Relaxed point defects in CB31Ti16 (P-6m2)

Each is one defect in a periodic cell, named by the atoms that it adds and removes. Nearby atoms may have rearranged, and its site needn't be the most stable one. Unless it was free, the lattice is the bulk crystal's, which may come from another functional.

One interstitial H atom (B31CHTi16), relaxed in r2SCAN with the lattice free:
49
Lattice="-3.0232 -5.2365 0 -6.0465 0 0 0 -0.0001 -12.901" pbc="T T T"
B -6.041 -5.23 -12.898
B -6.041 -3.492 -12.898
B -3.018 -3.524 -12.897
B -4.557 -0.858 -12.898
B -1.479 -0.858 -12.898
C -6.041 -0.001 -12.899
Ti -7.554 -4.365 -11.285
Ti -4.529 -4.365 -11.285
Ti -6.041 -1.746 -11.286
Ti -3.018 -1.747 -11.291
B -6.041 -3.492 -9.674
B -3.018 -3.492 -9.677
B -7.552 -2.62 -9.682
B -4.53 -2.62 -9.682
B -4.53 -0.873 -9.679
B -1.506 -0.873 -9.679
B -6.041 0 -9.674
B -3.018 0 -9.682
Ti -7.551 -4.366 -8.068
Ti -4.532 -4.366 -8.068
Ti -6.041 -1.747 -8.071
Ti -3.018 -1.744 -8.069
B -6.041 -3.492 -6.461
B -3.018 -3.492 -6.483
B -7.538 -2.61 -6.482
B -4.545 -2.61 -6.482
B -4.53 -0.874 -6.461
B -1.506 -0.874 -6.461
B -6.041 -0.018 -6.482
B -3.018 -0.001 -6.462
H -3.018 -3.491 -5.064
Ti -7.524 -4.381 -4.835
Ti -4.559 -4.381 -4.835
Ti -6.041 -1.747 -4.841
Ti -3.018 -1.713 -4.834
B -6.041 -3.492 -3.224
B -3.018 -3.492 -3.184
B -7.549 -2.618 -3.217
B -4.533 -2.618 -3.217
B -4.53 -0.874 -3.219
B -1.506 -0.874 -3.219
B -6.041 -0.004 -3.225
B -3.018 0 -3.209
Ti -7.553 -4.365 -1.613
Ti -4.53 -4.365 -1.613
Ti -6.041 -1.746 -1.618
Ti -3.018 -1.746 -1.607
B -7.547 -2.622 0.001
B -4.536 -2.622 0.001
